Relaxed structures from a DFT study of interstitial H at the coherent twin boundary on (112) in W (Im-3m)

They can include metastable forms and reference structures, such as a clean host or a free molecule. Learned potentials proposed many of the starting structures, and made any amorphous part.

A guest at one site (HW168), relaxed in r2SCAN with the slip held:
169
Lattice="0 -8.9631 0 8.2331 4.4815 0 0 0 36.4246" pbc="T T T"
W 0.918 -6.722 1.212
W 3.663 -6.722 1.212
W 0.918 -2.241 1.212
W 3.663 -2.24 1.212
W 6.407 -2.24 1.213
W 6.407 2.241 1.213
W 0.006 -4.481 2.507
W 2.75 -4.481 2.507
W 5.494 -4.481 2.507
W 0.006 0 2.507
W 2.75 0 2.507
W 5.494 0 2.507
W 1.838 -6.722 3.802
W 1.838 -2.241 3.802
W 4.582 -2.241 3.802
W 7.327 -2.241 3.802
W 4.582 2.241 3.802
W 7.327 2.241 3.802
W 0.926 -4.482 5.089
W 3.671 -4.482 5.089
W 6.415 -4.482 5.089
W 0.926 0 5.089
W 3.67 0 5.089
W 6.415 0 5.089
W 2.743 -6.723 6.388
W 2.743 -2.241 6.388
W 5.488 -2.241 6.388
W 8.232 -2.241 6.388
W 5.488 2.24 6.388
W 8.232 2.241 6.388
W 1.833 -4.482 7.651
W 4.578 -4.482 7.651
W 7.322 -4.482 7.651
W 1.834 0 7.651
W 4.578 0 7.651
W 7.322 0 7.651
W 0.896 -6.723 9.02
W 3.641 -6.723 9.02
W 0.896 -2.242 9.02
W 3.641 -2.242 9.02
W 6.385 -2.242 9.02
W 6.385 2.24 9.02
W 1.833 -4.482 10.39
W 4.578 -4.482 10.39
W 7.322 -4.482 10.39
W 1.834 0 10.39
W 4.578 0 10.389
W 7.322 0 10.389
W 2.743 -6.723 11.653
W 2.743 -2.241 11.653
W 5.488 -2.241 11.653
W 8.232 -2.241 11.653
W 5.488 2.24 11.653
W 8.232 2.241 11.653
W 0.926 -4.482 12.952
W 3.671 -4.482 12.952
W 6.415 -4.482 12.952
W 0.926 0 12.952
W 3.67 0 12.952
W 6.415 0 12.952
W 1.838 -6.722 14.238
W 1.838 -2.241 14.238
W 4.582 -2.241 14.238
W 7.327 -2.241 14.238
W 4.582 2.241 14.238
W 7.327 2.241 14.238
W 0.006 -4.481 15.534
W 2.75 -4.481 15.534
W 5.494 -4.481 15.534
W 0.006 0 15.534
W 2.75 0 15.534
W 5.494 0 15.534
W 0.918 -6.722 16.828
W 3.663 -6.722 16.828
W 0.918 -2.241 16.828
W 3.663 -2.24 16.828
W 6.407 -2.24 16.828
W 6.407 2.241 16.828
W 1.832 -4.481 18.122
W 4.576 -4.481 18.122
W 7.32 -4.481 18.122
W 1.832 0 18.122
W 4.576 0 18.122
W 7.32 0 18.122
W 0 -6.722 19.416
W 2.745 -6.722 19.416
W 0.001 -2.241 19.416
W 2.745 -2.24 19.417
W 5.489 -2.24 19.417
W 5.489 2.241 19.416
W 0.913 -4.481 20.71
W 3.657 -4.481 20.71
W 6.401 -4.481 20.711
W 0.912 0 20.711
W 3.656 0 20.711
W 6.401 0 20.711
W 1.824 -6.723 22.006
W 1.824 -2.24 22.007
W 4.568 -2.24 22.007
W 7.312 -2.241 22.007
W 4.568 2.24 22.006
W 7.312 2.241 22.006
W 2.736 -4.482 23.289
W 5.479 -4.481 23.293
W 8.222 -4.482 23.295
W 2.731 0 23.294
W 5.475 0 23.291
W 8.223 0 23.29
W 0.912 -6.723 24.591
W 3.658 -6.722 24.594
W 0.911 -2.243 24.594
W 3.658 -2.242 24.595
W 6.4 -2.243 24.594
W 6.399 2.243 24.591
W 1.845 -4.479 25.838
W 7.272 0.004 25.831
W 4.573 -4.482 25.862
W 7.311 -4.484 25.862
W 1.821 -0.002 25.859
W 4.556 -0.001 25.858
W 0.015 -6.739 27.233
W 2.765 -6.731 27.233
H 0.385 -4.715 27.233
W 0.006 -2.232 27.233
W 2.755 -2.239 27.233
W 5.491 -2.238 27.233
W 5.494 2.234 27.233
W 1.845 -4.479 28.627
W 4.573 -4.482 28.603
W 7.311 -4.484 28.603
W 1.821 -0.002 28.606
W 4.556 -0.001 28.607
W 7.272 0.004 28.634
W 0.912 -6.723 29.874
W 3.658 -6.722 29.871
W 0.911 -2.243 29.871
W 3.658 -2.242 29.871
W 6.4 -2.243 29.872
W 6.399 2.243 29.874
W 2.736 -4.482 31.177
W 5.479 -4.481 31.173
W 8.222 -4.482 31.171
W 2.731 0 31.171
W 5.475 0 31.175
W 8.223 0 31.176
W 1.824 -6.723 32.459
W 1.824 -2.24 32.458
W 4.568 -2.24 32.458
W 7.312 -2.241 32.458
W 4.568 2.24 32.459
W 7.312 2.241 32.459
W 0.913 -4.481 33.755
W 3.657 -4.481 33.755
W 6.401 -4.481 33.754
W 0.912 0 33.755
W 3.656 0 33.754
W 6.401 0 33.754
W 0 -6.722 35.049
W 2.745 -6.722 35.049
W 0.001 -2.241 35.049
W 2.745 -2.24 35.049
W 5.489 -2.24 35.049
W 5.489 2.241 35.049
W 1.832 -4.481 36.344
W 4.576 -4.481 36.343
W 7.32 -4.481 36.343
W 1.832 0 36.343
W 4.576 0 36.343
W 7.32 0 36.343

A guest at one site (HW168), relaxed in r2SCAN with the slip held:
169
Lattice="0 -8.9631 0 8.2331 4.4815 0 0 0 36.4246" pbc="T T T"
W 0.916 -6.727 1.216
W 3.661 -6.727 1.216
W 0.916 -2.246 1.216
W 3.66 -2.246 1.216
W 6.405 -2.246 1.216
W 6.405 2.235 1.216
W 0.004 -4.486 2.51
W 2.748 -4.486 2.51
W 5.492 -4.486 2.51
W 0.004 -0.004 2.51
W 2.748 -0.004 2.51
W 5.492 -0.004 2.51
W 1.837 -6.725 3.805
W 1.837 -2.244 3.805
W 4.581 -2.244 3.805
W 7.325 -2.244 3.805
W 4.581 2.238 3.805
W 7.325 2.238 3.805
W 0.926 -4.482 5.091
W 3.67 -4.482 5.091
W 6.415 -4.482 5.091
W 0.926 -0.001 5.091
W 3.67 -0.001 5.091
W 6.414 -0.001 5.091
W 0 -6.72 6.39
W 2.745 -6.72 6.39
W 0 -2.239 6.39
W 2.745 -2.239 6.39
W 5.489 -2.239 6.39
W 5.489 2.243 6.39
W 1.836 -4.476 7.654
W 4.581 -4.476 7.653
W 7.325 -4.476 7.654
W 1.836 0.006 7.654
W 4.581 0.006 7.654
W 7.325 0.006 7.654
W 0.904 -6.709 9.022
W 3.649 -6.709 9.022
W 0.904 -2.228 9.022
W 3.649 -2.228 9.022
W 6.393 -2.228 9.022
W 6.393 2.254 9.022
W 1.836 -4.476 10.391
W 4.581 -4.476 10.391
W 7.325 -4.476 10.391
W 1.836 0.006 10.391
W 4.581 0.006 10.391
W 7.325 0.006 10.391
W 0 -6.72 11.655
W 2.745 -6.72 11.655
W 0 -2.239 11.655
W 2.745 -2.239 11.654
W 5.489 -2.239 11.655
W 5.489 2.243 11.655
W 0.926 -4.482 12.953
W 3.67 -4.482 12.953
W 6.415 -4.482 12.954
W 0.926 -0.001 12.953
W 3.67 -0.001 12.953
W 6.414 -0.001 12.954
W 1.837 -6.725 14.24
W 1.837 -2.244 14.24
W 4.581 -2.244 14.239
W 7.325 -2.244 14.239
W 4.581 2.238 14.24
W 7.325 2.238 14.24
W 0.004 -4.486 15.534
W 2.748 -4.486 15.535
W 5.492 -4.486 15.534
W 0.004 -0.004 15.535
W 2.748 -0.004 15.535
W 5.492 -0.004 15.535
W 0.916 -6.727 16.829
W 3.661 -6.727 16.829
W 0.916 -2.246 16.829
W 3.66 -2.246 16.829
W 6.405 -2.246 16.829
W 6.405 2.235 16.829
W 1.829 -4.487 18.122
W 4.574 -4.487 18.122
W 7.318 -4.487 18.123
W 1.829 -0.005 18.123
W 4.573 -0.005 18.123
W 7.318 -0.005 18.122
W 2.743 -6.727 19.416
W 2.743 -2.245 19.416
W 5.488 -2.245 19.417
W 8.231 -2.245 19.417
W 5.487 2.236 19.417
W 8.231 2.237 19.416
W 0.91 -4.485 20.71
W 3.657 -4.485 20.708
W 6.399 -4.485 20.711
W 0.911 -0.002 20.711
W 3.655 -0.003 20.712
W 6.399 -0.003 20.71
W 1.824 -6.723 22.006
W 1.823 -2.24 22.004
W 4.568 -2.241 22.006
W 7.311 -2.242 22.008
W 4.568 2.238 22.006
W 7.311 2.24 22.006
W 2.737 -4.478 23.282
W 5.479 -4.48 23.294
W 8.221 -4.48 23.292
W 2.734 0.001 23.296
W 5.479 0.001 23.293
W 8.221 0.001 23.289
W 0.914 -6.72 24.586
W 3.658 -6.716 24.596
W 0.912 -2.231 24.589
W 3.661 -2.234 24.593
W 6.402 -2.239 24.593
W 6.402 2.243 24.594
W 1.835 -4.435 25.811
W 4.569 -4.476 25.861
W 7.31 -4.479 25.861
W 1.821 0.006 25.859
W 4.57 0.003 25.858
W 7.299 0.008 25.856
W 2.82 -6.759 27.235
H 1.441 -5.528 27.235
W 8.201 -2.263 27.235
W 0.019 -2.239 27.235
W 2.757 -2.221 27.235
W 5.494 -2.232 27.235
W 5.514 2.25 27.235
W 4.569 -4.476 28.608
W 7.31 -4.479 28.609
W 1.821 0.006 28.61
W 4.57 0.003 28.612
W 7.299 0.008 28.613
W 1.835 -4.435 28.659
W 0.914 -6.72 29.883
W 3.658 -6.716 29.873
W 0.912 -2.231 29.88
W 3.661 -2.234 29.877
W 6.402 -2.239 29.876
W 6.402 2.243 29.876
W 2.737 -4.478 31.187
W 5.479 -4.48 31.175
W 8.221 -4.48 31.177
W 2.734 0.001 31.174
W 5.479 0.001 31.176
W 8.221 0.001 31.18
W 1.824 -6.723 32.464
W 1.823 -2.24 32.466
W 4.568 -2.241 32.464
W 7.311 -2.242 32.461
W 4.568 2.238 32.463
W 7.311 2.24 32.464
W 0.91 -4.485 33.759
W 3.657 -4.485 33.762
W 6.399 -4.485 33.758
W 0.911 -0.002 33.759
W 3.655 -0.003 33.758
W 6.399 -0.003 33.759
W 2.743 -6.727 35.053
W 2.743 -2.245 35.053
W 5.488 -2.245 35.052
W 8.231 -2.245 35.053
W 5.487 2.236 35.053
W 8.231 2.237 35.053
W 1.829 -4.487 36.347
W 4.574 -4.487 36.347
W 7.318 -4.487 36.347
W 1.829 -0.005 36.347
W 4.573 -0.005 36.347
W 7.318 -0.005 36.347

A guest at one site (HW168), relaxed in r2SCAN with the slip held:
169
Lattice="0 -8.9631 0 8.2331 4.4815 0 0 0 36.4246" pbc="T T T"
W 0.917 -6.725 1.214
W 3.662 -6.725 1.214
W 0.917 -2.243 1.214
W 3.662 -2.243 1.214
W 6.406 -2.243 1.214
W 6.406 2.239 1.214
W 0.004 -4.484 2.509
W 2.749 -4.484 2.509
W 5.493 -4.484 2.509
W 0.004 -0.002 2.509
W 2.749 -0.002 2.509
W 5.493 -0.002 2.509
W 1.836 -6.724 3.804
W 1.836 -2.242 3.804
W 4.58 -2.242 3.804
W 7.325 -2.242 3.804
W 4.581 2.239 3.804
W 7.325 2.239 3.804
W 0.924 -4.482 5.09
W 3.668 -4.482 5.09
W 6.413 -4.482 5.09
W 0.924 -0.001 5.09
W 3.668 -0.001 5.09
W 6.413 -0.001 5.09
W 2.741 -6.722 6.389
W 2.741 -2.24 6.389
W 5.485 -2.24 6.389
W 8.23 -2.24 6.389
W 5.485 2.241 6.389
W 8.23 2.241 6.389
W 1.831 -4.479 7.652
W 4.575 -4.479 7.652
W 7.319 -4.479 7.652
W 1.831 0.002 7.652
W 4.575 0.002 7.652
W 7.319 0.002 7.652
W 0.895 -6.717 9.021
W 3.639 -6.717 9.021
W 0.895 -2.236 9.021
W 3.639 -2.236 9.021
W 6.384 -2.236 9.021
W 6.384 2.246 9.021
W 1.836 -4.479 10.39
W 4.58 -4.479 10.39
W 7.324 -4.479 10.39
W 1.836 0.003 10.39
W 4.58 0.003 10.39
W 7.324 0.003 10.39
W 0.001 -6.721 11.653
W 2.745 -6.721 11.653
W 0.001 -2.239 11.653
W 2.745 -2.239 11.653
W 5.49 -2.239 11.653
W 5.49 2.242 11.653
W 0.929 -4.481 12.952
W 3.673 -4.481 12.952
W 6.418 -4.481 12.952
W 0.929 0.001 12.952
W 3.673 0.001 12.952
W 6.417 0.001 12.952
W 1.84 -6.722 14.238
W 1.841 -2.241 14.238
W 4.585 -2.241 14.238
W 7.329 -2.241 14.238
W 4.585 2.241 14.238
W 7.329 2.241 14.238
W 0.008 -4.482 15.533
W 2.753 -4.482 15.534
W 5.497 -4.482 15.534
W 0.008 0 15.533
W 2.753 -0.001 15.534
W 5.497 -0.001 15.534
W 0.92 -6.723 16.828
W 3.665 -6.723 16.828
W 0.92 -2.242 16.828
W 3.665 -2.242 16.828
W 6.409 -2.241 16.828
W 6.409 2.24 16.828
W 1.834 -4.482 18.121
W 4.578 -4.482 18.122
W 7.322 -4.482 18.122
W 1.834 -0.001 18.121
W 4.578 -0.001 18.122
W 7.322 -0.001 18.122
W 0.001 -6.723 19.415
W 2.747 -6.723 19.414
W 0.001 -2.241 19.415
W 2.746 -2.242 19.417
W 5.49 -2.242 19.416
W 5.49 2.24 19.416
W 0.911 -4.482 20.708
W 3.657 -4.482 20.71
W 6.401 -4.482 20.712
W 0.911 -0.001 20.71
W 3.657 -0.001 20.71
W 6.4 0 20.71
W 1.825 -6.722 21.998
W 1.822 -2.241 22.006
W 4.566 -2.241 22.009
W 7.309 -2.241 22.005
W 4.567 2.241 22.007
W 7.309 2.241 22.006
W 2.73 -4.481 23.293
W 5.473 -4.48 23.294
W 8.218 -4.483 23.294
W 2.731 0 23.292
W 5.473 -0.002 23.294
W 8.215 0.006 23.287
W 0.89 -6.707 24.547
W 3.66 -6.721 24.591
W 0.907 -2.247 24.59
W 3.653 -2.244 24.596
W 6.391 -2.238 24.598
W 6.398 2.243 24.598
W 1.809 -4.468 25.859
W 4.557 -4.479 25.863
W 7.29 -4.484 25.856
W 1.831 -0.05 25.853
W 4.561 0.006 25.867
W 7.302 0.005 25.859
H 1.371 -7.259 26.259
W 0.006 -2.233 27.239
W 2.743 -2.244 27.24
W 5.476 -2.232 27.241
W 5.51 2.25 27.24
W 2.814 -6.693 27.276
W 8.176 -2.212 27.277
W 1.825 -4.479 28.609
W 4.573 -4.474 28.614
W 7.31 -4.476 28.607
W 1.829 0 28.617
W 4.567 0.001 28.612
W 7.306 0.007 28.609
W 0.914 -6.719 29.878
W 3.663 -6.72 29.876
W 0.914 -2.239 29.872
W 3.658 -2.239 29.877
W 6.4 -2.237 29.881
W 6.404 2.245 29.877
W 2.735 -4.48 31.174
W 5.48 -4.48 31.176
W 8.223 -4.48 31.175
W 2.734 0.001 31.174
W 5.479 0.001 31.176
W 8.224 0.001 31.176
W 1.825 -6.723 32.462
W 1.823 -2.241 32.461
W 4.568 -2.241 32.463
W 7.313 -2.24 32.461
W 4.569 2.241 32.464
W 7.313 2.241 32.462
W 0.913 -4.483 33.757
W 3.657 -4.482 33.757
W 6.402 -4.482 33.757
W 0.913 -0.001 33.756
W 3.657 -0.001 33.757
W 6.402 -0.001 33.757
W 0.001 -6.724 35.051
W 2.744 -6.724 35.052
W 0.001 -2.243 35.051
W 2.744 -2.243 35.051
W 5.489 -2.243 35.051
W 5.489 2.239 35.052
W 1.831 -4.484 36.345
W 4.576 -4.484 36.345
W 7.32 -4.484 36.345
W 1.831 -0.002 36.345
W 4.575 -0.002 36.345
W 7.32 -0.002 36.345

A guest at one site (HW168), relaxed in r2SCAN with the slip held:
169
Lattice="0 -8.9631 0 8.2331 4.4815 0 0 0 36.4246" pbc="T T T"
W 0.917 -6.727 1.214
W 3.661 -6.727 1.214
W 0.917 -2.246 1.214
W 3.661 -2.246 1.214
W 6.406 -2.246 1.214
W 6.406 2.236 1.214
W 0.005 -4.485 2.508
W 2.749 -4.485 2.508
W 5.494 -4.485 2.508
W 0.005 -0.004 2.508
W 2.749 -0.004 2.508
W 5.494 -0.004 2.508
W 1.837 -6.725 3.803
W 1.837 -2.243 3.803
W 4.582 -2.243 3.803
W 7.326 -2.243 3.803
W 4.582 2.238 3.803
W 7.326 2.238 3.803
W 0.926 -4.482 5.089
W 3.671 -4.482 5.089
W 6.415 -4.482 5.089
W 0.926 0 5.089
W 3.671 0 5.089
W 6.415 0 5.089
W 0 -6.719 6.388
W 2.745 -6.719 6.388
W 0 -2.238 6.388
W 2.744 -2.238 6.388
W 5.489 -2.238 6.388
W 5.489 2.244 6.388
W 1.836 -4.475 7.652
W 4.58 -4.475 7.652
W 7.324 -4.475 7.652
W 1.836 0.007 7.652
W 4.58 0.007 7.652
W 7.325 0.007 7.652
W 0.901 -6.708 9.021
W 3.646 -6.708 9.021
W 0.902 -2.227 9.021
W 3.646 -2.227 9.021
W 6.39 -2.227 9.021
W 6.39 2.255 9.021
W 1.835 -4.475 10.39
W 4.58 -4.475 10.39
W 7.324 -4.476 10.39
W 1.835 0.006 10.39
W 4.58 0.006 10.39
W 7.324 0.006 10.39
W 0 -6.72 11.653
W 2.744 -6.72 11.653
W 0 -2.239 11.653
W 2.744 -2.239 11.653
W 5.488 -2.239 11.653
W 5.488 2.242 11.653
W 0.926 -4.483 12.952
W 3.67 -4.483 12.952
W 6.415 -4.483 12.952
W 0.926 -0.001 12.952
W 3.67 -0.001 12.953
W 6.415 -0.001 12.952
W 1.837 -6.726 14.238
W 1.837 -2.245 14.239
W 4.581 -2.245 14.239
W 7.326 -2.245 14.238
W 4.581 2.237 14.238
W 7.326 2.237 14.239
W 0.004 -4.487 15.534
W 2.749 -4.487 15.533
W 5.493 -4.487 15.534
W 0.004 -0.005 15.534
W 2.749 -0.005 15.533
W 5.493 -0.006 15.534
W 0.917 -6.728 16.827
W 3.662 -6.728 16.826
W 0.917 -2.247 16.828
W 3.661 -2.247 16.829
W 6.405 -2.247 16.828
W 6.405 2.235 16.828
W 1.829 -4.487 18.122
W 4.575 -4.487 18.122
W 7.318 -4.488 18.122
W 1.829 -0.007 18.12
W 4.575 -0.006 18.122
W 7.319 -0.006 18.124
W 2.746 -6.727 19.409
W 2.743 -2.245 19.416
W 5.488 -2.245 19.419
W 8.23 -2.245 19.415
W 5.488 2.236 19.417
W 8.23 2.236 19.417
W 0.91 -4.482 20.713
W 3.656 -4.483 20.71
W 6.398 -4.482 20.713
W 0.907 -0.007 20.707
W 3.657 -0.004 20.712
W 6.399 -0.003 20.714
W 1.809 -6.74 21.961
W 1.82 -2.231 22.006
W 4.568 -2.235 22.01
W 7.307 -2.242 22.013
W 4.575 2.24 22.006
W 7.311 2.241 22.011
W 5.48 -4.48 23.302
W 8.221 -4.48 23.299
W 2.748 -4.416 23.29
W 2.733 -0.004 23.301
W 5.479 0.002 23.301
W 8.214 0.009 23.299
H 2.277 -6.147 23.642
W 0.863 -6.736 24.642
W 3.705 -6.735 24.64
W 0.913 -2.231 24.605
W 3.66 -2.226 24.606
W 6.392 -2.236 24.604
W 6.414 2.245 24.603
W 1.826 -4.463 25.879
W 4.569 -4.468 25.869
W 7.307 -4.474 25.873
W 1.825 0.006 25.872
W 4.575 0.002 25.877
W 7.313 0.011 25.873
W 2.754 -6.704 27.245
W 0.011 -2.224 27.239
W 2.753 -2.223 27.242
W 5.497 -2.225 27.243
W 5.501 2.258 27.243
W 0.007 -6.705 27.25
W 1.82 -4.473 28.612
W 4.567 -4.474 28.608
W 7.311 -4.473 28.611
W 1.821 0.01 28.612
W 4.566 0.01 28.613
W 7.309 0.009 28.611
W 0.913 -6.718 29.878
W 3.657 -6.717 29.875
W 0.913 -2.236 29.875
W 3.658 -2.237 29.875
W 6.401 -2.237 29.877
W 6.402 2.246 29.875
W 2.733 -4.48 31.175
W 5.477 -4.48 31.174
W 8.221 -4.481 31.175
W 2.733 0.001 31.175
W 5.477 0.002 31.175
W 8.221 0.002 31.175
W 1.822 -6.724 32.461
W 1.822 -2.242 32.461
W 4.566 -2.242 32.461
W 7.311 -2.242 32.461
W 4.567 2.239 32.461
W 7.311 2.239 32.461
W 0.911 -4.485 33.756
W 3.656 -4.485 33.756
W 6.4 -4.485 33.756
W 0.911 -0.003 33.756
W 3.656 -0.003 33.756
W 6.4 -0.003 33.756
W 2.743 -6.727 35.051
W 2.743 -2.245 35.05
W 5.488 -2.245 35.05
W 8.232 -2.245 35.05
W 5.488 2.236 35.05
W 8.232 2.236 35.05
W 1.83 -4.486 36.344
W 4.575 -4.487 36.344
W 7.319 -4.487 36.344
W 1.83 -0.005 36.344
W 4.575 -0.005 36.344
W 7.319 -0.005 36.344

A guest at one site (HW168), relaxed in r2SCAN with the slip held:
169
Lattice="0 -8.9631 0 8.2331 4.4815 0 0 0 36.4246" pbc="T T T"
W 0.931 -6.703 1.152
W 3.666 -6.721 1.209
W 0.919 -2.249 1.202
W 3.661 -2.241 1.207
W 6.396 -2.24 1.201
W 6.405 2.236 1.207
W 0.004 -4.474 2.505
W 2.75 -4.48 2.503
W 5.49 -4.481 2.507
W 2.758 -0.006 2.503
W 5.491 0.001 2.506
W 8.222 4.422 2.495
H 0.466 -7.286 2.831
W 1.885 -6.704 3.84
W 1.838 -2.244 3.806
W 4.57 -2.24 3.805
W 7.279 -2.222 3.838
W 4.591 2.241 3.806
W 7.325 2.232 3.808
W 0.924 -4.48 5.096
W 3.673 -4.479 5.096
W 6.415 -4.484 5.094
W 0.926 -0.006 5.103
W 3.67 -0.002 5.096
W 6.409 0.005 5.1
W 0.002 -6.722 6.399
W 2.749 -6.722 6.404
W 0 -2.242 6.397
W 2.744 -2.241 6.393
W 5.485 -2.24 6.398
W 5.491 2.241 6.398
W 1.837 -4.481 7.66
W 4.581 -4.482 7.659
W 7.322 -4.482 7.661
W 1.836 -0.002 7.661
W 4.579 -0.001 7.661
W 7.323 -0.002 7.661
W 0.9 -6.725 9.03
W 3.645 -6.725 9.03
W 0.899 -2.244 9.029
W 3.644 -2.244 9.028
W 6.388 -2.244 9.029
W 6.389 2.238 9.03
W 1.833 -4.483 10.397
W 4.578 -4.483 10.397
W 7.322 -4.483 10.398
W 1.833 -0.002 10.397
W 4.578 -0.002 10.397
W 7.322 -0.001 10.398
W 2.743 -6.723 11.662
W 2.743 -2.241 11.661
W 5.487 -2.241 11.662
W 8.232 -2.241 11.661
W 5.487 2.24 11.661
W 8.232 2.24 11.661
W 0.925 -4.482 12.96
W 3.669 -4.481 12.96
W 6.414 -4.482 12.96
W 0.925 0 12.96
W 3.669 0 12.96
W 6.414 0 12.96
W 1.837 -6.722 14.247
W 1.837 -2.24 14.247
W 4.581 -2.24 14.247
W 7.325 -2.24 14.247
W 4.581 2.241 14.247
W 7.325 2.241 14.246
W 0.004 -4.481 15.542
W 2.748 -4.481 15.542
W 5.493 -4.481 15.542
W 0.004 0.001 15.542
W 2.748 0.001 15.542
W 5.493 0.001 15.542
W 0.917 -6.722 16.836
W 3.661 -6.722 16.836
W 0.917 -2.24 16.836
W 3.661 -2.24 16.836
W 6.406 -2.24 16.836
W 6.406 2.242 16.836
W 1.83 -4.481 18.13
W 4.575 -4.481 18.13
W 7.319 -4.481 18.13
W 1.83 0.001 18.13
W 4.575 0.001 18.13
W 7.319 0.001 18.13
W -0.001 -6.722 19.424
W 2.744 -6.722 19.424
W -0.001 -2.24 19.424
W 2.744 -2.24 19.424
W 5.488 -2.24 19.424
W 5.488 2.242 19.424
W 0.912 -4.481 20.718
W 3.656 -4.481 20.718
W 6.4 -4.481 20.718
W 0.912 0.001 20.718
W 3.656 0.001 20.718
W 6.4 0.001 20.718
W 1.823 -6.722 22.013
W 1.823 -2.24 22.013
W 4.567 -2.24 22.013
W 7.312 -2.24 22.013
W 4.567 2.241 22.013
W 7.312 2.241 22.013
W 2.734 -4.482 23.299
W 5.478 -4.482 23.299
W 8.223 -4.482 23.299
W 2.734 0 23.299
W 5.478 0 23.299
W 8.223 0 23.299
W 0.915 -6.723 24.598
W 3.659 -6.723 24.598
W 0.915 -2.241 24.598
W 3.659 -2.241 24.598
W 6.404 -2.241 24.598
W 6.404 2.24 24.598
W 1.823 -4.483 25.862
W 4.568 -4.483 25.862
W 7.312 -4.483 25.862
W 1.823 -0.001 25.862
W 4.568 -0.001 25.862
W 7.312 -0.001 25.862
W 0.01 -6.725 27.231
W 2.754 -6.725 27.231
W 0.01 -2.243 27.231
W 2.754 -2.243 27.231
W 5.499 -2.243 27.231
W 5.499 2.238 27.231
W 1.822 -4.482 28.6
W 4.566 -4.483 28.6
W 7.311 -4.483 28.6
W 1.822 -0.001 28.6
W 4.566 -0.001 28.6
W 7.311 -0.001 28.6
W 0.914 -6.722 29.863
W 3.658 -6.722 29.863
W 0.914 -2.241 29.864
W 3.658 -2.241 29.864
W 6.403 -2.241 29.863
W 6.403 2.241 29.864
W 2.733 -4.481 31.163
W 5.477 -4.481 31.162
W 8.222 -4.481 31.162
W 2.733 0.001 31.163
W 5.477 0.001 31.163
W 8.221 0.001 31.162
W 1.822 -6.721 32.448
W 1.823 -2.239 32.449
W 4.567 -2.24 32.449
W 7.31 -2.24 32.447
W 4.567 2.242 32.449
W 7.311 2.242 32.45
W 0.912 -4.479 33.742
W 3.657 -4.48 33.744
W 6.399 -4.481 33.744
W 0.912 0.001 33.744
W 3.656 0.002 33.746
W 6.399 0.002 33.745
W 2.746 -6.721 35.036
W 2.745 -2.239 35.039
W 5.487 -2.239 35.039
W 8.23 -2.239 35.03
W 5.488 2.242 35.042
W 8.232 2.242 35.039
W 1.834 -4.475 36.328
W 4.576 -4.483 36.335
W 7.318 -4.481 36.332
W 1.831 -0.002 36.335
W 4.576 0.001 36.335
W 7.317 0.002 36.333
